Relaxed structures from a DFT study of interstitial H near the interface of pseudomorphic Si0.5Ge0.5 on Si(001)

They can include metastable forms and reference structures, such as a clean host or a free molecule. Learned potentials proposed many of the starting structures, and made any amorphous part.

A periodic cell (Ge120HSi360, charge -1), relaxed in HSE06:
481
Lattice="12.174 12.174 0 -12.174 12.174 0 0 0 33.1968" pbc="T T T"
Si -0.585 1.818 0.673
Ge -1.832 5.472 0.667
Ge 1.832 6.671 0.718
Si -6.713 7.968 0.688
Si 5.463 7.969 0.687
Ge -3.061 9.164 0.702
Ge 9.114 9.164 0.7
Ge 0.626 10.311 0.7
Si -7.91 11.572 0.728
Si 4.266 11.574 0.727
Ge -4.269 12.77 0.691
Ge 7.906 12.771 0.69
Si -0.586 13.993 0.677
Si -9.132 15.195 0.732
Si 3.042 15.196 0.734
Si -5.505 16.44 0.67
Si 6.671 16.44 0.673
Ge -1.832 17.646 0.666
Ge 1.831 18.843 0.715
Ge 0.625 22.484 0.698
Ge -1.179 3.628 2.098
Si 2.411 4.815 2.112
Ge -6.103 6.112 2.051
Ge 6.071 6.112 2.05
Ge -2.389 7.319 2.13
Si 1.227 8.497 2.126
Si -7.283 9.765 2.096
Si 4.892 9.766 2.095
Si -3.699 10.962 2.127
Si 8.476 10.963 2.126
Ge -12.15 12.195 2.11
Ge 0.024 12.195 2.112
Si -8.524 13.382 2.111
Si 3.65 13.382 2.112
Ge -4.929 14.628 2.108
Ge 7.247 14.627 2.109
Ge -1.18 15.803 2.099
Si 2.41 16.989 2.112
Ge -2.389 19.493 2.129
Si 1.226 20.67 2.123
Si 0.625 4.258 3.521
Ge 4.227 5.476 3.499
Ge -4.278 6.732 3.527
Si -0.538 7.88 3.519
Ge -9.119 9.152 3.509
Ge 3.056 9.153 3.509
Si -5.496 10.365 3.511
Si 6.679 10.365 3.51
Ge -1.86 11.557 3.509
Ge 10.315 11.557 3.508
Si -10.312 12.79 3.514
Si 1.863 12.79 3.515
Si -6.734 13.965 3.518
Si 5.441 13.965 3.518
Ge -3.051 15.218 3.522
Ge 9.125 15.217 3.522
Si 0.624 16.433 3.521
Ge 4.227 17.65 3.499
Ge -4.278 18.906 3.526
Si -0.538 20.053 3.518
Ge 1.222 2.429 4.944
Si 0.023 6.065 4.887
Si 3.645 7.307 4.9
Si -4.892 8.566 4.895
Si 7.282 8.566 4.894
Ge -1.182 9.701 4.907
Si -9.708 11.008 4.904
Si 2.466 11.008 4.905
Si -6.097 12.173 4.899
Si 6.078 12.173 4.899
Ge 1.221 14.603 4.944
Ge -7.315 15.793 4.943
Ge 4.859 15.793 4.943
Si 0.023 18.24 4.887
Si 3.644 19.481 4.9
Ge -1.182 21.875 4.906
Ge -3.68 4.875 4.966
Ge -2.453 13.387 4.993
Ge 9.721 13.387 4.993
Ge -3.681 17.049 4.965
Ge -1.78 5.478 6.348
Ge 1.843 6.662 6.312
Ge -6.703 7.905 6.29
Ge 5.472 7.905 6.29
Ge -3.055 9.091 6.323
Ge 0.644 10.424 6.335
Si -7.91 11.6 6.276
Si 4.265 11.6 6.276
Si -4.331 12.793 6.328
Si 7.844 12.792 6.328
Ge -1.781 17.653 6.348
Ge 1.842 18.836 6.313
Ge -3.055 21.265 6.322
Ge 0.644 22.598 6.335
Si -0.6 1.816 6.377
Si 3.034 3.058 6.367
Si -0.6 13.991 6.377
Si 3.034 15.232 6.367
Si -5.491 16.393 6.355
Si 6.683 16.393 6.355
Si -1.182 3.627 7.725
Si 2.463 4.851 7.748
Ge 1.202 8.526 7.737
Ge -7.324 9.781 7.699
Ge 4.851 9.781 7.699
Ge -3.625 10.99 7.723
Ge 8.549 10.991 7.723
Ge -8.518 13.391 7.745
Ge 3.656 13.391 7.745
Si -4.915 14.589 7.717
Si 7.259 14.589 7.717
Si -1.183 15.801 7.725
Si 2.463 17.025 7.748
Ge 1.201 20.7 7.737
Si 0.007 0.043 7.787
Si -2.456 7.28 7.758
Si 0.007 12.217 7.787
Ge -6.093 18.227 7.753
Ge 6.081 18.226 7.753
Si -2.456 19.454 7.758
Si -4.253 6.694 9.124
Si -1.793 11.55 9.141
Si 10.381 11.55 9.141
Si -6.691 14.042 9.148
Si 5.483 14.042 9.148
Ge -3.047 15.19 9.077
Ge 9.128 15.189 9.076
Si -4.253 18.869 9.124
Ge 0.63 4.239 9.159
Si 4.244 5.444 9.152
Ge -0.649 7.905 9.182
Ge -9.14 9.155 9.181
Ge 3.034 9.155 9.18
Ge -5.475 10.372 9.151
Ge 6.699 10.372 9.152
Si -10.355 12.798 9.163
Si 1.818 12.797 9.162
Ge 0.629 16.413 9.159
Si 4.244 17.617 9.152
Ge -0.65 20.079 9.183
Ge -3.657 4.871 10.516
Si -9.773 11.003 10.537
Si 2.402 11.003 10.536
Si -7.341 15.817 10.537
Si 4.833 15.816 10.537
Ge -3.659 17.045 10.517
Si 1.268 2.418 10.575
Si 0.038 6.079 10.563
Ge 3.662 7.266 10.582
Ge -4.86 8.499 10.564
Ge 7.314 8.5 10.565
Si -1.26 9.756 10.554
Ge -6.065 12.24 10.578
Ge 6.109 12.241 10.579
Ge -2.436 13.358 10.552
Ge 9.738 13.358 10.552
Si 1.267 14.591 10.574
Si 0.036 18.252 10.563
Ge 3.66 19.438 10.582
Si -1.26 21.931 10.554
Ge -1.801 5.494 11.947
Ge 0.586 10.366 11.937
Ge -1.802 17.669 11.948
Ge 0.585 22.541 11.938
Ge -0.569 1.807 11.973
Si 3.054 3.052 11.961
Si 1.824 6.638 11.968
Si -6.681 7.884 11.969
Si 5.493 7.885 11.971
Si -3.049 9.188 11.959
Si 9.125 9.188 11.961
Ge -7.96 11.608 11.953
Ge 4.214 11.607 11.953
Si -4.237 12.795 12.012
Si 7.938 12.795 12.013
Ge -0.569 13.981 11.973
Si 3.053 15.225 11.96
Ge -5.507 16.396 11.957
Ge 6.668 16.394 11.955
Si 1.822 18.811 11.969
Ge 1.221 8.486 13.341
Ge -7.286 9.729 13.339
Ge 4.889 9.73 13.342
Ge 1.218 20.659 13.341
Ge -1.213 3.657 13.412
Si 2.439 4.852 13.365
Ge 6.059 6.079 13.415
Ge -2.48 7.345 13.365
Si -3.611 10.983 13.358
Si 8.562 10.984 13.36
Si -0.014 12.154 13.39
Si -8.525 13.437 13.356
Si 3.647 13.437 13.355
Si -4.84 14.598 13.379
Si 7.335 14.598 13.38
Ge -1.214 15.831 13.412
Si 2.436 17.023 13.365
Ge 6.061 18.25 13.412
Ge -2.482 19.519 13.367
Si -0.016 24.328 13.391
Ge -10.345 12.793 14.747
Ge 1.829 12.791 14.749
Si 0.642 4.28 14.761
Si 4.215 5.454 14.799
Si -4.264 6.664 14.792
Ge -0.63 7.95 14.807
Ge 3.067 9.076 14.798
Ge -5.438 10.381 14.771
Ge 6.737 10.38 14.774
Si -1.816 11.559 14.761
Si 10.357 11.559 14.762
Ge -6.691 14.009 14.78
Ge 5.481 14.007 14.778
Si -3.075 15.239 14.78
Si 9.101 15.238 14.782
Si 0.639 16.451 14.764
Si 4.216 17.624 14.794
Si -4.265 18.84 14.795
Ge -0.632 20.125 14.809
Ge 3.065 21.251 14.795
Ge 1.225 2.475 16.193
Si -3.658 4.865 16.169
Ge 0.014 6.071 16.198
Si 3.661 7.251 16.205
Ge -4.855 8.495 16.195
Ge 7.318 8.495 16.2
Si -1.228 9.79 16.193
Ge -9.731 10.951 16.205
Ge 2.448 10.951 16.208
Si -6.09 12.179 16.198
Si 6.082 12.18 16.198
Ge -2.449 13.394 16.163
Ge 9.724 13.394 16.166
Ge 1.22 14.643 16.196
Si 4.865 15.847 16.18
Si -7.304 15.85 16.183
Si -3.659 17.037 16.168
Ge 0.011 18.245 16.199
Si 3.661 19.421 16.195
Si -1.232 21.963 16.195
Si 6.693 16.444 17.54
Si -5.48 16.452 17.545
Si -0.614 1.84 17.575
Si -1.852 5.457 17.563
Si 1.852 6.698 17.59
Si -6.716 7.893 17.569
Si 5.46 7.893 17.58
Si -3.016 9.143 17.575
Si 0.584 10.355 17.577
Si -7.884 11.571 17.581
Si 4.295 11.565 17.587
Si -4.286 12.776 17.568
Si 7.885 12.774 17.57
Si -0.62 14.008 17.581
Si -9.091 15.235 17.577
Si 3.079 15.231 17.576
Si -1.857 17.632 17.562
Si 1.856 18.87 17.582
Si -3.018 21.317 17.58
Si 0.581 22.53 17.576
Si -0.001 0.019 18.926
Si -1.231 3.652 18.936
Si 2.452 4.872 18.944
Si -2.424 7.302 18.919
Si 1.219 8.528 18.929
Si -7.305 9.729 18.926
Si 4.888 9.733 18.942
Si -3.657 10.958 18.929
Si 8.503 10.957 18.931
Si -0.005 12.183 18.933
Si -8.51 13.398 18.93
Si 3.664 13.396 18.927
Si -4.878 14.618 18.909
Si 7.296 14.616 18.913
Si -1.232 15.826 18.935
Si 2.446 17.043 18.94
Si -6.068 18.263 18.942
Si 6.09 18.254 18.926
Si -2.437 19.468 18.92
Si 1.222 20.697 18.918
Si 0.61 4.261 20.283
Si 4.276 5.484 20.299
Si -4.256 6.699 20.279
Si -0.602 7.904 20.287
Si -9.135 9.144 20.286
Si 3.049 9.136 20.288
Si -5.479 10.34 20.286
Si 6.715 10.304 20.321
Si -1.832 11.571 20.29
Si 10.34 11.578 20.263
Si -10.341 12.784 20.283
Si 1.83 12.787 20.283
Si -6.69 14.009 20.289
Si 5.481 14.004 20.288
Si -3.059 15.218 20.286
Si 9.119 15.212 20.29
Si 0.605 16.438 20.286
Si 4.269 17.652 20.297
Si -4.261 18.912 20.312
Si -0.602 20.072 20.26
Si 1.214 2.434 21.641
Si -3.654 4.872 21.642
Si 0.007 6.083 21.65
Si -4.869 8.519 21.646
Si -1.22 9.736 21.639
Si 2.437 10.961 21.645
Si -6.08 12.176 21.641
Si 6.086 12.165 21.629
Si -2.439 13.396 21.648
Si 9.729 13.386 21.65
Si 1.217 14.61 21.642
Si -3.66 17.052 21.632
Si -0.002 18.262 21.649
Si 3.649 19.485 21.641
Si -1.186 21.923 21.577
Si 3.673 7.315 21.654
Si 7.436 8.56 21.744
Si -9.741 10.963 21.655
Si -7.301 15.829 21.655
Si 4.873 15.826 21.654
Si -0.612 1.827 23.002
Si 3.04 3.044 23.002
Si -1.826 5.477 23.003
Si 1.837 6.697 23.001
Si -6.701 7.92 23.002
Si 5.522 7.928 22.982
Si -3.043 9.129 23.004
Si 0.608 10.344 22.999
Si -7.908 11.573 22.995
Si 4.265 11.566 23.001
Si -4.26 12.782 23.006
Si 7.888 12.796 23.002
Si -0.606 13.993 23.004
Si 3.041 15.218 23.005
Si -5.474 16.441 23.008
Si 6.695 16.448 23.01
Si -1.833 17.625 22.998
Si 1.828 18.872 23.004
Si 0.589 22.519 22.994
Si -2.778 21.391 23.2
H -1.447 21.836 24.189
Si -1.224 3.651 24.362
Si 2.43 4.868 24.362
Si -6.094 6.096 24.365
Si 6.076 6.094 24.358
Si -2.437 7.302 24.362
Si 1.213 8.518 24.359
Si -7.309 9.746 24.358
Si 4.865 9.729 24.351
Si -3.654 10.955 24.363
Si 8.477 11.004 24.389
Si -0.001 12.167 24.361
Si 12.159 12.168 24.354
Si -8.526 13.392 24.36
Si 3.652 13.39 24.359
Si -4.869 14.611 24.363
Si 7.302 14.621 24.363
Si -1.212 15.815 24.363
Si 2.431 17.044 24.362
Si -2.439 19.41 24.389
Si 1.202 20.697 24.352
Si 0.603 4.262 25.719
Si 4.257 5.475 25.717
Si -4.264 6.695 25.723
Si -0.612 7.913 25.721
Si 3.041 9.129 25.711
Si -5.483 10.347 25.718
Si 6.668 10.353 25.726
Si -1.828 11.564 25.723
Si 10.335 11.557 25.71
Si -10.36 12.786 25.708
Si 1.825 12.784 25.717
Si -6.698 14.001 25.716
Si 5.477 14.001 25.719
Si -3.042 15.215 25.723
Si 9.13 15.212 25.728
Si 0.606 16.441 25.727
Si 4.255 17.652 25.721
Si -4.276 18.846 25.728
Si -0.623 20.09 25.71
Si 3.033 21.302 25.707
Si 1.214 2.437 27.077
Si -3.655 4.866 27.08
Si -0.003 6.088 27.082
Si 3.647 7.303 27.072
Si -4.874 8.522 27.079
Si 7.303 8.52 27.072
Si -1.221 9.739 27.082
Si -9.749 10.958 27.066
Si 2.436 10.956 27.071
Si -6.093 12.174 27.075
Si 6.078 12.176 27.085
Si -2.436 13.39 27.084
Si 9.748 13.386 27.084
Si 1.217 14.612 27.076
Si -7.304 15.825 27.078
Si 4.869 15.825 27.079
Si -3.656 17.033 27.092
Si 0.003 18.274 27.083
Si 3.643 19.481 27.073
Si -1.23 21.912 27.071
Si -0.608 1.833 28.442
Si 3.042 3.045 28.434
Si -1.829 5.477 28.441
Si 1.825 6.7 28.438
Si -6.704 7.906 28.43
Si 5.476 7.906 28.426
Si -3.051 9.132 28.441
Si 9.125 9.132 28.439
Si 0.612 10.353 28.432
Si -7.924 11.564 28.427
Si 4.253 11.569 28.44
Si -4.269 12.78 28.437
Si 7.91 12.786 28.435
Si -0.605 14.001 28.438
Si 3.043 15.22 28.438
Si -5.481 16.422 28.448
Si 6.694 16.429 28.441
Si -1.823 17.65 28.439
Si 1.826 18.869 28.444
Si 0.599 22.524 28.427
Si -1.213 3.654 29.803
Si 2.439 4.873 29.796
Si 6.078 6.081 29.793
Si -2.446 7.302 29.797
Si 1.217 8.531 29.794
Si -7.311 9.735 29.78
Si 4.866 9.732 29.782
Si -3.659 10.961 29.8
Si 8.514 10.961 29.796
Si -12.164 12.178 29.793
Si 0.011 12.178 29.797
Si -8.527 13.39 29.791
Si 3.645 13.393 29.799
Si -4.879 14.596 29.808
Si 7.296 14.6 29.803
Si -1.216 15.825 29.8
Si 2.442 17.048 29.8
Si 6.077 18.255 29.794
Si -2.447 19.474 29.793
Si 1.216 20.707 29.791
Si -0.615 7.919 31.142
Si -5.495 10.347 31.147
Si 6.682 10.349 31.147
Si -1.82 11.573 31.145
Si 10.353 11.573 31.141
Si -0.616 20.092 31.138
Si 0.62 4.257 31.156
Si 4.259 5.479 31.167
Si -4.278 6.695 31.155
Si -9.128 9.133 31.152
Si 3.049 9.133 31.153
Si -10.34 12.779 31.166
Si 1.833 12.781 31.171
Si -6.714 13.997 31.165
Si 5.463 14.002 31.165
Si -3.044 15.208 31.155
Si 9.129 15.21 31.154
Si 0.619 16.427 31.154
Si 4.261 17.652 31.171
Si -4.277 18.868 31.153
Si 1.237 2.434 32.528
Si -3.691 4.853 32.5
Si 0.006 6.093 32.483
Si 3.668 7.319 32.518
Si -4.9 8.523 32.507
Si 7.275 8.523 32.506
Si -1.22 9.747 32.493
Si -9.701 10.957 32.524
Si 2.473 10.957 32.525
Si -6.123 12.161 32.511
Si 6.052 12.163 32.51
Si -2.408 13.394 32.516
Si 9.767 13.394 32.513
Si 1.234 14.609 32.532
Si -7.332 15.82 32.534
Si 4.844 15.82 32.538
Si -3.692 17.027 32.499
Si 0.004 18.266 32.479
Si 3.667 19.493 32.517
Si -1.221 21.92 32.489
